Relaxed structures: bilayer TaMoS4

The layers stand free in vacuum.

The bilayer (2 Mo, 8 S and 2 Ta atoms), relaxed in r2SCAN+rVV10:
12
Lattice="3.263 0 0 0 5.6566 0 0 0 25.92" pbc="T T F"
S 0 1.917 8.364
S 1.631 4.705 8.392
Ta 1.631 0.978 9.921
Mo 0 3.774 9.925
S 1.631 4.707 11.448
S 0 1.916 11.473
S 0 0.007 14.448
S 1.631 2.8 14.473
Mo 0 1.866 15.996
Ta 1.631 4.727 16.002
S 1.631 2.796 17.529
S 0 0.01 17.556

One layer alone (1 Mo, 4 S and 1 Ta atoms), relaxed in r2SCAN+rVV10:
6
Lattice="3.263 0 0 0 5.6566 0 0 0 25.92" pbc="T T F"
S 0 0.008 14.447
S 1.631 2.798 14.472
Mo 0 1.867 16.001
Ta 1.631 4.727 16.001
S 1.631 2.798 17.529
S 0 0.009 17.554
